Relaxed point defects in Sc2O3 (R-3c)

Each is one defect in a periodic cell, named by the atoms that it adds and removes. Nearby atoms may have rearranged, and its site needn't be the most stable one. Unless it was free, the lattice is the bulk crystal's, which may come from another functional.

One interstitial Cu atom (CuO48Sc32, charge -1), loosely relaxed in r2SCAN:
81
Lattice="-5.3327 -9.2364 0 -10.6653 0 0 -5.3327 -3.0788 -9.4811" pbc="T T T"
Sc -7.991 -4.617 -9.386
Sc -13.338 -4.582 -9.15
Sc -16.034 -9.265 -9.14
Sc -10.628 -9.253 -9.146
O -12.612 -9.265 -8.437
O -15.05 -7.538 -8.429
O -12.32 -6.283 -8.421
O -14.915 -10.781 -8.29
O -9.569 -10.777 -8.3
O -17.88 -9.424 -8.294
O -9.876 -7.532 -8.298
O -15.205 -4.788 -8.297
O -12.544 -2.901 -8.298
O -6.987 -6.037 -8.167
O -9.73 -4.781 -8.167
O -7.285 -3.054 -8.148
Sc -8.001 -7.738 -7.456
Sc -10.699 -3.054 -7.445
Sc -5.29 -3.065 -7.444
Sc -13.332 -7.709 -7.197
Sc -18.667 -10.771 -6.786
Sc -13.344 -10.715 -6.793
Sc -15.938 -6.175 -6.789
Sc -10.72 -6.2 -6.799
Sc -8 -4.607 -6.596
O -16.798 -10.904 -5.961
O -11.449 -10.892 -6.009
O -8.803 -9.076 -5.953
O -17.035 -7.745 -6.042
O -8.848 -6.358 -5.991
O -11.502 -4.47 -5.995
O -6.069 -4.466 -6.003
O -14.397 -3.084 -5.959
O -9.107 -3.027 -5.974
O -11.722 -7.704 -5.861
O -14.131 -6.308 -5.856
O -14.136 -9.086 -5.849
Sc -10.644 -9.266 -5.041
Sc -16.021 -9.22 -5.038
Sc -13.33 -4.59 -5.038
Sc -8.016 -7.636 -4.453
Sc -10.647 -3.056 -4.457
Sc -5.398 -3.125 -4.44
Sc -13.319 -7.703 -4.322
O -6.915 -6.217 -3.714
O -6.933 -9.227 -3.602
O -9.869 -7.858 -3.555
Cu -8.109 -4.816 -3.556
O -4.253 -4.609 -3.552
O -12.55 -3.22 -3.6
O -7.121 -3.096 -3.564
O -9.866 -1.368 -3.558
O -4.555 -1.394 -3.593
O -12.258 -9.261 -3.522
O -15.175 -7.856 -3.498
O -12.524 -5.997 -3.512
O -9.917 -4.477 -3.39
Sc -2.68 -1.524 -2.787
Sc -10.605 -6.138 -2.658
Sc -8.007 -1.625 -2.672
Sc -5.318 -6.126 -2.649
Sc -15.974 -9.222 -2.075
Sc -10.698 -9.232 -2.068
Sc -13.303 -4.629 -2.071
O -8.806 -9.39 -1.258
O -14.136 -9.395 -1.156
O -11.465 -7.546 -1.16
O -3.467 -2.93 -1.244
O -11.726 -1.537 -1.249
O -6.117 -7.581 -1.108
O -9.092 -6.226 -1.12
O -14.379 -6.139 -1.144
O -11.522 -4.776 -1.07
O -6.073 -4.769 -1.128
O -8.824 -2.873 -1.115
O -6.372 -1.515 -1.109
Sc -7.998 -4.631 -0.517
Sc -8.006 -7.766 -0.301
Sc -13.332 -7.7 -0.327
Sc -5.272 -3.067 -0.326
Sc -10.703 -3.045 -0.324

One interstitial Cu atom (CuO48Sc32, atomic moments summing to 0.8 μB), loosely relaxed in r2SCAN:
81
Lattice="-5.3327 -9.2364 0 -10.6653 0 0 -5.3327 -3.0788 -9.4811" pbc="T T T"
Sc -7.997 -4.621 -9.38
Sc -16.034 -9.27 -9.136
Sc -10.624 -9.252 -9.145
Sc -13.343 -4.577 -9.147
O -12.611 -9.271 -8.431
O -15.051 -7.538 -8.43
O -12.322 -6.284 -8.424
O -14.911 -10.781 -8.289
O -9.574 -10.777 -8.298
O -17.881 -9.422 -8.294
O -9.877 -7.529 -8.301
O -15.208 -4.793 -8.296
O -12.542 -2.904 -8.294
O -6.993 -6.032 -8.166
O -9.725 -4.78 -8.166
O -7.284 -3.049 -8.155
Sc -8.007 -7.742 -7.457
Sc -10.698 -3.051 -7.444
Sc -5.287 -3.069 -7.445
Sc -13.331 -7.703 -7.211
Sc -18.666 -10.773 -6.78
Sc -13.348 -10.723 -6.781
Sc -15.943 -6.171 -6.781
Sc -10.715 -6.199 -6.797
Sc -8 -4.613 -6.552
O -16.792 -10.904 -5.964
O -11.453 -10.898 -6.006
O -8.808 -9.076 -5.956
O -17.039 -7.744 -6.044
O -8.85 -6.359 -5.99
O -11.495 -4.472 -5.995
O -6.069 -4.467 -6.001
O -14.397 -3.088 -5.96
O -9.097 -3.026 -5.974
O -14.131 -9.079 -5.867
O -11.73 -7.705 -5.872
O -14.126 -6.313 -5.868
Sc -10.647 -9.265 -5.041
Sc -16.021 -9.219 -5.041
Sc -13.327 -4.591 -5.039
Sc -8.015 -7.64 -4.452
Sc -10.643 -3.055 -4.452
Sc -5.397 -3.127 -4.437
Sc -13.316 -7.703 -4.304
O -6.915 -6.21 -3.727
O -6.932 -9.228 -3.6
O -9.868 -7.857 -3.555
Cu -8.113 -4.822 -3.555
O -4.248 -4.608 -3.551
O -12.549 -3.219 -3.602
O -7.125 -3.098 -3.564
O -9.866 -1.365 -3.56
O -4.551 -1.393 -3.593
O -12.26 -9.257 -3.519
O -15.175 -7.857 -3.504
O -12.523 -5.998 -3.514
O -9.913 -4.472 -3.374
Sc -2.678 -1.526 -2.806
Sc -10.607 -6.143 -2.658
Sc -5.318 -6.125 -2.656
Sc -8.008 -1.622 -2.674
Sc -15.975 -9.219 -2.073
Sc -10.698 -9.235 -2.069
Sc -13.303 -4.63 -2.069
O -14.14 -9.395 -1.151
O -8.805 -9.394 -1.243
O -11.458 -7.549 -1.155
O -3.462 -2.924 -1.238
O -11.733 -1.535 -1.24
O -6.123 -7.573 -1.112
O -9.084 -6.229 -1.12
O -14.38 -6.137 -1.143
O -11.519 -4.777 -1.066
O -6.072 -4.767 -1.131
O -8.828 -2.873 -1.112
O -6.376 -1.517 -1.109
Sc -7.997 -4.624 -0.558
Sc -8.009 -7.763 -0.309
Sc -13.33 -7.698 -0.33
Sc -5.274 -3.068 -0.331
Sc -10.701 -3.042 -0.331

One interstitial Cu atom (CuO114Sc76, charge +1), loosely relaxed in r2SCAN:
191
Lattice="0 0 -14.2216 7.999 10.7758 4.7405 13.3316 -1.5394 -4.7405" pbc="T T T"
O 14.408 0.008 -17.772
Sc 16.027 3.023 -16.609
Sc 10.665 -0.004 -16.27
O 7.201 -0.15 -15.409
O 12.536 -0.16 -15.406
O 9.867 1.698 -15.411
O 12.268 3.07 -15.408
O 15.238 1.64 -15.293
O 15.167 4.435 -15.307
Sc 7.997 1.546 -14.545
Sc 13.323 1.526 -14.517
Sc 15.998 6.16 -14.523
Sc 10.663 3.078 -13.903
Sc 18.665 7.697 -13.9
Sc 15.998 3.076 -13.754
O 14.108 0.14 -13.022
O 3.469 0.166 -13.038
O 8.793 0.166 -13.04
O 6.401 1.546 -13.037
O 11.729 1.535 -13.035
O 3.463 2.938 -12.99
O 8.794 2.925 -13.04
O 14.114 2.911 -12.999
O 11.451 4.778 -13.041
O 16.802 4.789 -13.001
O 14.403 6.17 -13.028
O 16.796 7.543 -13.036
O 19.464 9.394 -13.039
Sc -0.002 -0.001 -12.172
Sc 5.339 0.001 -12.171
Sc 10.659 -0.007 -12.171
Sc 7.995 4.617 -12.173
Sc 13.315 4.631 -12.18
Sc 15.997 9.243 -12.174
Sc 2.673 1.5 -11.521
Sc 8.004 1.545 -11.532
Sc 13.309 1.53 -11.517
Sc 5.35 6.167 -11.523
Sc 10.658 6.16 -11.529
Sc 16.005 6.179 -11.523
O 1.592 -0.017 -10.664
O 6.926 0.006 -10.669
O 12.25 -0.009 -10.657
O 4.539 1.378 -10.657
O 9.867 1.379 -10.665
O 15.198 1.36 -10.702
O 7.199 3.238 -10.667
O 12.517 3.243 -10.675
O 9.59 4.615 -10.67
O 14.916 4.628 -10.701
O 7.204 6.003 -10.667
O 12.53 6.001 -10.667
O 17.882 6.007 -10.677
O 9.87 7.861 -10.665
O 15.199 7.867 -10.663
O 12.261 9.238 -10.664
O 17.592 9.239 -10.667
O 4.29 4.656 -10.559
Sc 15.998 3.076 -9.948
Sc 5.348 3.064 -9.773
Sc 10.661 3.078 -9.801
Sc 8.005 7.7 -9.799
Sc 13.331 7.699 -9.803
Sc 18.664 7.7 -9.803
Sc 5.331 -0.01 -9.156
Sc 10.662 -0.003 -9.159
Sc 8.005 4.616 -9.16
Sc 13.324 4.618 -9.18
Sc 10.668 9.238 -9.16
Sc 15.996 9.245 -9.165
O 14.392 3.023 -8.401
O 16.769 4.487 -8.399
O 3.463 -0.177 -8.3
O 8.794 -0.165 -8.296
O 14.137 -0.158 -8.292
O 6.136 1.685 -8.29
O 11.462 1.693 -8.293
O 3.751 3.062 -8.257
O 9.075 3.079 -8.291
O 6.151 4.445 -8.281
O 11.469 4.458 -8.291
O 8.799 6.316 -8.297
O 14.124 6.314 -8.303
O 6.413 7.701 -8.303
O 11.736 7.697 -8.294
O 17.067 7.704 -8.298
O 8.801 9.081 -8.296
O 14.13 9.079 -8.294
O 19.459 9.07 -8.289
Sc 15.995 6.172 -7.456
Sc 2.658 1.512 -7.443
Sc 8.007 1.534 -7.43
Sc 13.32 1.53 -7.432
Sc 5.357 6.158 -7.442
Sc 10.662 6.157 -7.434
Sc 16.014 3.048 -7.088
Sc 5.346 3.055 -6.778
Sc 10.665 3.076 -6.789
Sc 8.003 7.701 -6.791
Sc 13.33 7.705 -6.797
Sc 18.658 7.693 -6.788
O 4.551 4.776 -5.963
O 15.162 4.761 -6.013
O 1.864 0.146 -5.925
O 7.204 0.153 -5.924
O 12.551 0.163 -5.918
O 4.261 1.511 -5.938
O 9.6 1.534 -5.925
O 14.965 1.585 -5.94
O 7.213 2.912 -5.919
O 12.544 2.922 -5.922
O 9.871 4.772 -5.921
O 17.573 6.137 -5.93
O 6.935 6.156 -5.929
O 12.253 6.167 -5.924
O 9.867 7.53 -5.921
O 15.202 7.539 -5.928
O 7.198 9.395 -5.93
O 12.532 9.395 -5.927
O 17.863 9.39 -5.926
Sc 5.335 -0.011 -5.061
Sc 10.665 -0.007 -5.062
Sc 8 4.613 -5.063
Sc 13.288 4.641 -5.068
Sc 10.665 9.225 -5.058
Sc 15.995 9.253 -5.067
Cu 15.838 3.39 -4.729
Sc 2.667 1.52 -4.443
Sc 8.003 1.534 -4.421
Sc 13.321 1.532 -4.413
Sc 5.344 6.16 -4.445
Sc 10.647 6.158 -4.412
Sc 15.998 6.205 -4.423
Sc 7.994 10.764 -4.417
O 3.518 3.235 -3.659
O 3.739 -0.001 -3.555
O 9.078 -0.001 -3.558
O 6.136 1.376 -3.554
O 11.465 1.382 -3.556
O 8.792 3.236 -3.553
O 6.4 4.619 -3.555
O 11.744 4.613 -3.556
O 8.787 5.998 -3.551
O 14.138 5.98 -3.559
O 6.121 7.85 -3.552
O 11.461 7.844 -3.552
O 16.799 7.859 -3.558
O 9.068 9.227 -3.553
O 14.403 9.225 -3.557
O 14.174 3.209 -3.51
O 17.027 4.589 -3.525
O 19.738 9.24 -3.549
Sc 5.357 3.066 -2.691
Sc 10.66 3.078 -2.688
Sc 7.991 7.699 -2.688
Sc 13.33 7.688 -2.69
Sc 18.669 7.702 -2.685
Sc 8.003 4.62 -2.051
Sc 5.33 0.001 -2.047
Sc 13.331 4.616 -2.037
Sc 10.663 9.222 -2.046
Sc 15.994 9.234 -2.046
O 1.874 -0.148 -1.183
O 4.529 1.707 -1.184
O 6.914 3.094 -1.179
O 4.479 4.468 -1.203
O 9.87 4.46 -1.189
O 7.193 6.313 -1.181
O 12.533 6.307 -1.185
O 17.86 6.313 -1.187
O 9.583 7.692 -1.18
O 14.928 7.685 -1.19
O 7.192 9.074 -1.178
O 12.537 9.068 -1.189
O 17.866 9.075 -1.186
Sc 2.665 1.544 -0.318
Sc 5.339 6.155 -0.328
Sc 10.661 6.156 -0.319
Sc 7.994 10.77 -0.316
Sc 5.325 3.074 0.33
Sc 7.997 7.698 0.328
Sc 13.33 7.696 0.322
O 6.11 4.778 1.187
O 9.064 6.158 1.187
O 6.11 7.533 1.18
O 11.461 7.537 1.185
O 8.795 9.393 1.192
O 14.125 9.393 1.189
Sc 10.669 9.233 2.051
Sc 8.003 10.772 2.694
O 6.927 9.234 3.554

One interstitial Cu atom (CuO114Sc76, charge +2, atomic moments summing to 0.9 μB), relaxed in r2SCAN:
191
Lattice="0 0 -14.2216 7.999 10.7758 4.7405 13.3316 -1.5394 -4.7405" pbc="T T T"
O 14.414 0.018 -17.765
Sc 16.022 3.028 -16.537
Sc 10.668 0 -16.27
O 12.54 -0.158 -15.409
O 7.206 -0.139 -15.415
O 9.868 1.705 -15.413
O 12.288 3.069 -15.433
O 15.239 1.638 -15.274
O 15.156 4.435 -15.299
Sc 13.316 1.524 -14.509
Sc 8.002 1.551 -14.547
Sc 15.996 6.166 -14.52
Sc 10.664 3.082 -13.906
Sc 18.668 7.698 -13.904
Sc 15.997 3.078 -13.713
O 14.107 0.142 -13.018
O 3.47 0.169 -13.036
O 8.797 0.175 -13.046
O 6.408 1.537 -13.032
O 11.729 1.54 -13.037
O 3.472 2.944 -12.957
O 8.795 2.928 -13.046
O 14.111 2.914 -12.992
O 11.446 4.783 -13.047
O 16.801 4.793 -12.996
O 14.405 6.177 -13.028
O 16.798 7.545 -13.043
O 19.468 9.396 -13.047
Sc 5.345 -0.007 -12.161
Sc 10.66 -0.005 -12.176
Sc 8.006 4.615 -12.174
Sc 13.311 4.64 -12.19
Sc 16 9.247 -12.179
Sc 2.673 1.491 -11.502
Sc 8.007 1.541 -11.528
Sc 13.303 1.534 -11.513
Sc 5.373 6.16 -11.519
Sc 10.656 6.165 -11.531
Sc 16.008 6.187 -11.52
O 1.594 -0.023 -10.662
O 6.929 0.003 -10.667
O 12.25 -0.007 -10.655
O 4.542 1.379 -10.653
O 9.869 1.38 -10.666
O 15.196 1.362 -10.707
O 7.199 3.24 -10.67
O 12.511 3.252 -10.681
O 9.587 4.62 -10.671
O 14.913 4.63 -10.714
O 7.202 6.006 -10.67
O 12.528 6.008 -10.673
O 17.89 6.014 -10.684
O 9.871 7.867 -10.666
O 15.201 7.876 -10.666
O 12.258 9.244 -10.663
O 17.593 9.245 -10.673
O 4.294 4.673 -10.542
Sc 16 3.078 -9.991
Sc 5.354 3.063 -9.768
Sc 10.659 3.082 -9.807
Sc 8.007 7.703 -9.795
Sc 13.334 7.705 -9.809
Sc 18.667 7.707 -9.809
Sc 5.331 -0.009 -9.152
Sc 10.659 -0.006 -9.164
Sc 8.008 4.615 -9.156
Sc 13.313 4.632 -9.196
Sc 10.669 9.227 -9.158
Sc 15.998 9.256 -9.171
O 14.372 3.022 -8.421
O 16.758 4.52 -8.43
O 3.464 -0.18 -8.295
O 8.795 -0.169 -8.295
O 14.148 -0.143 -8.27
O 6.138 1.689 -8.29
O 11.464 1.691 -8.292
O 9.079 3.077 -8.292
O 6.155 4.444 -8.282
O 11.468 4.457 -8.293
O 8.798 6.317 -8.297
O 14.123 6.317 -8.309
O 6.415 7.703 -8.307
O 11.737 7.696 -8.295
O 17.072 7.72 -8.302
O 8.803 9.08 -8.296
O 14.132 9.079 -8.295
O 19.463 9.075 -8.292
O 3.753 3.065 -8.25
Sc 15.994 6.206 -7.461
Sc 2.657 1.509 -7.441
Sc 8.011 1.532 -7.431
Sc 13.292 1.537 -7.441
Sc 5.362 6.161 -7.448
Sc 10.661 6.157 -7.435
Sc 7.997 10.773 -7.43
Sc 15.975 3.128 -7.168
Sc 5.354 3.055 -6.775
Sc 10.659 3.083 -6.788
Sc 8.006 7.703 -6.788
Sc 13.322 7.705 -6.801
Sc 18.666 7.702 -6.793
O 4.554 4.781 -5.97
O 15.191 4.754 -6.006
O 1.867 0.151 -5.918
O 7.204 0.155 -5.923
O 12.589 0.178 -5.905
O 4.261 1.518 -5.933
O 9.605 1.534 -5.926
O 15.044 1.686 -5.856
O 7.218 2.913 -5.916
O 12.555 2.916 -5.932
O 9.869 4.771 -5.917
O 17.581 6.142 -5.938
O 6.935 6.157 -5.926
O 12.256 6.163 -5.931
O 9.869 7.523 -5.918
O 15.196 7.531 -5.927
O 7.201 9.398 -5.932
O 12.533 9.395 -5.926
O 17.862 9.394 -5.926
Sc 5.332 -0.008 -5.063
Sc 10.666 -0.006 -5.064
Sc 8 4.614 -5.058
Sc 13.315 4.646 -5.107
Sc 10.667 9.218 -5.052
Sc 15.996 9.249 -5.064
Sc 21.327 9.235 -5.056
Cu 15.993 3.089 -4.742
Sc 5.349 6.172 -4.453
Sc 2.669 1.529 -4.442
Sc 8.003 1.536 -4.422
Sc 13.308 1.528 -4.4
Sc 10.66 6.148 -4.415
Sc 15.987 6.193 -4.441
Sc 7.997 10.765 -4.415
O 3.508 3.261 -3.663
O 3.74 0.01 -3.55
O 9.085 0.001 -3.565
O 11.469 1.385 -3.557
O 14.307 3.22 -3.608
O 16.949 4.477 -3.623
O 11.779 4.58 -3.579
O 8.794 5.994 -3.551
O 14.134 5.985 -3.568
O 16.791 7.843 -3.562
O 6.124 7.856 -3.555
O 14.406 9.229 -3.557
O 6.129 1.392 -3.549
O 8.784 3.237 -3.546
O 6.376 4.627 -3.53
O 11.458 7.837 -3.547
O 9.071 9.228 -3.55
O 19.742 9.246 -3.543
Sc 5.337 3.055 -2.687
Sc 10.66 3.078 -2.69
Sc 7.995 7.699 -2.693
Sc 13.33 7.699 -2.693
Sc 18.658 7.706 -2.69
Sc 8.001 4.621 -2.052
Sc 13.327 4.641 -2.054
Sc 5.333 -0.002 -2.047
Sc 10.662 9.224 -2.041
Sc 15.991 9.233 -2.045
O 1.874 -0.144 -1.178
O 4.529 1.713 -1.173
O 6.883 3.119 -1.162
O 9.878 4.461 -1.197
O 7.193 6.314 -1.184
O 12.534 6.304 -1.191
O 17.848 6.3 -1.209
O 9.577 7.696 -1.176
O 14.924 7.686 -1.189
O 7.195 9.077 -1.174
O 12.536 9.069 -1.186
O 17.871 9.076 -1.19
O 4.355 4.48 -1.13
Sc 2.677 1.51 -0.299
Sc 5.355 6.172 -0.34
Sc 10.659 6.161 -0.319
Sc 7.998 7.704 0.326
Sc 13.332 7.702 0.324
Sc 5.347 3.054 0.365
O 6.109 4.782 1.191
O 9.06 6.163 1.186
O 6.075 7.52 1.165
O 11.46 7.541 1.183
O 8.792 9.397 1.193
O 14.126 9.402 1.188
Sc 10.671 9.238 2.048
Sc 8.005 10.767 2.693
O 6.922 9.227 3.545

One interstitial Ni atom (NiO48Sc32, charge +4), loosely relaxed in r2SCAN:
81
Lattice="-5.3327 -9.2364 0 -10.6653 0 0 -5.3327 -3.0788 -9.4811" pbc="T T T"
Sc -10.652 -9.268 -9.188
Sc -13.345 -4.623 -9.188
Sc -7.975 -4.615 -9.188
Sc -15.986 -9.249 -8.948
O -9.784 -7.54 -8.434
O -12.281 -6.241 -8.435
O -9.907 -4.724 -8.435
O -9.574 -10.782 -8.292
O -15.193 -4.8 -8.29
O -7.204 -2.924 -8.29
O -14.885 -10.772 -8.223
O -17.86 -9.44 -8.225
O -12.466 -9.381 -8.221
O -15.221 -7.531 -8.223
O -6.971 -6.131 -8.222
O -12.533 -2.995 -8.221
Sc -5.324 -3.089 -7.456
Sc -7.976 -7.765 -7.445
Sc -13.379 -7.694 -7.446
Sc -10.615 -3.047 -7.444
Sc -10.657 -6.167 -7.234
Sc -18.673 -10.812 -6.759
Sc -13.292 -10.789 -6.756
Sc -16.004 -6.143 -6.759
O -16.795 -11.019 -5.895
O -11.434 -10.96 -5.904
O -14.052 -9.058 -5.893
O -8.791 -9.064 -5.919
O -17.122 -7.665 -5.894
O -14.097 -6.337 -5.919
O -6.115 -4.448 -5.905
O -14.417 -3.099 -5.904
O -9.081 -3.105 -5.917
O -11.552 -7.483 -5.801
O -9.068 -6.286 -5.799
O -11.347 -4.732 -5.802
Sc -10.645 -9.294 -5.082
Sc -15.989 -9.248 -5.06
Sc -13.368 -4.615 -5.083
Sc -7.951 -4.596 -5.083
Ni -10.656 -6.167 -4.737
Sc -13.36 -7.741 -4.392
Sc -7.943 -7.723 -4.392
Sc -5.326 -3.091 -4.416
Sc -10.669 -3.041 -4.393
O -9.966 -7.602 -3.675
O -12.244 -6.05 -3.674
O -9.76 -4.852 -3.676
O -12.232 -9.233 -3.557
O -6.896 -9.24 -3.572
O -15.196 -7.891 -3.571
O -7.217 -6.001 -3.557
O -4.191 -4.674 -3.582
O -12.523 -3.273 -3.557
O -7.261 -3.279 -3.58
O -9.879 -1.377 -3.57
O -4.519 -1.318 -3.58
Sc -5.312 -6.198 -2.717
Sc -8.022 -1.548 -2.717
Sc -2.639 -1.524 -2.717
Sc -10.658 -6.17 -2.241
Sc -10.699 -9.292 -2.031
Sc -15.99 -9.247 -2.018
Sc -13.337 -4.572 -2.031
Sc -7.937 -4.648 -2.03
O -8.782 -9.343 -1.255
O -14.342 -6.206 -1.256
O -6.093 -4.807 -1.252
O -8.845 -2.959 -1.256
O -3.455 -2.898 -1.252
O -6.428 -1.568 -1.252
O -14.11 -9.411 -1.183
O -6.122 -7.538 -1.184
O -11.739 -1.557 -1.184
O -11.407 -7.613 -1.04
O -9.035 -6.096 -1.038
O -11.53 -4.799 -1.04
Sc -5.325 -3.09 -0.524
Sc -13.341 -7.719 -0.287
Sc -7.971 -7.715 -0.289
Sc -10.66 -3.07 -0.289

One interstitial Ni atom (NiO48Sc32, charge +3, atomic moments summing to 1 μB), loosely relaxed in r2SCAN:
81
Lattice="-5.3327 -9.2364 0 -10.6653 0 0 -5.3327 -3.0788 -9.4811" pbc="T T T"
Sc -10.663 -9.259 -9.195
Sc -13.348 -4.611 -9.185
Sc -7.99 -4.613 -9.188
Sc -15.99 -9.24 -8.964
O -9.787 -7.539 -8.442
O -12.288 -6.225 -8.439
O -9.913 -4.734 -8.422
O -9.585 -10.776 -8.296
O -12.493 -9.394 -8.251
O -15.198 -4.785 -8.289
O -7.213 -2.925 -8.295
O -14.905 -10.784 -8.232
O -17.865 -9.425 -8.229
O -15.222 -7.521 -8.228
O -6.966 -6.121 -8.233
O -12.534 -2.976 -8.227
Sc -5.335 -3.082 -7.453
Sc -13.355 -7.7 -7.435
Sc -7.982 -7.739 -7.44
Sc -10.627 -3.062 -7.429
Sc -10.672 -6.198 -7.206
Sc -18.677 -10.799 -6.763
Sc -13.31 -10.785 -6.766
Sc -16.002 -6.137 -6.758
O -16.805 -11.014 -5.892
O -11.447 -10.951 -5.918
O -14.102 -9.07 -5.91
O -8.801 -9.058 -5.926
O -17.119 -7.664 -5.9
O -11.657 -7.587 -5.92
O -14.111 -6.319 -5.918
O -6.128 -4.441 -5.905
O -14.415 -3.09 -5.911
O -9.084 -3.093 -5.911
O -9.026 -6.286 -5.836
O -11.346 -4.72 -5.795
Sc -10.673 -9.264 -5.111
Sc -16.003 -9.246 -5.058
Sc -13.363 -4.61 -5.074
Sc -7.97 -4.591 -5.063
Ni -10.664 -6.159 -4.74
Sc -13.359 -7.727 -4.417
Sc -7.966 -7.708 -4.406
Sc -10.655 -3.054 -4.369
Sc -5.325 -3.073 -4.422
O -9.982 -7.598 -3.685
O -12.244 -9.225 -3.569
O -6.913 -9.228 -3.569
O -15.201 -7.877 -3.575
O -12.302 -6.031 -3.645
O -7.218 -5.999 -3.562
O -9.672 -4.731 -3.56
O -4.21 -4.654 -3.58
O -12.527 -3.26 -3.554
O -7.227 -3.248 -3.57
O -9.882 -1.367 -3.562
O -4.524 -1.304 -3.588
Sc -5.326 -6.181 -2.722
Sc -8.018 -1.533 -2.714
Sc -2.652 -1.519 -2.717
Sc -10.656 -6.12 -2.274
Sc -10.701 -9.256 -2.051
Sc -15.994 -9.237 -2.027
Sc -13.346 -4.579 -2.04
Sc -7.974 -4.618 -2.045
O -8.794 -9.342 -1.253
O -6.106 -4.797 -1.252
O -3.463 -2.893 -1.251
O -14.116 -9.392 -1.185
O -6.131 -7.533 -1.191
O -14.362 -6.197 -1.247
O -8.835 -2.924 -1.229
O -11.744 -1.542 -1.183
O -6.423 -1.533 -1.248
O -11.415 -7.584 -1.058
O -9.04 -6.093 -1.041
O -11.541 -4.779 -1.038
Sc -5.338 -3.078 -0.516
Sc -13.338 -7.705 -0.292
Sc -7.981 -7.707 -0.295
Sc -10.665 -3.058 -0.285
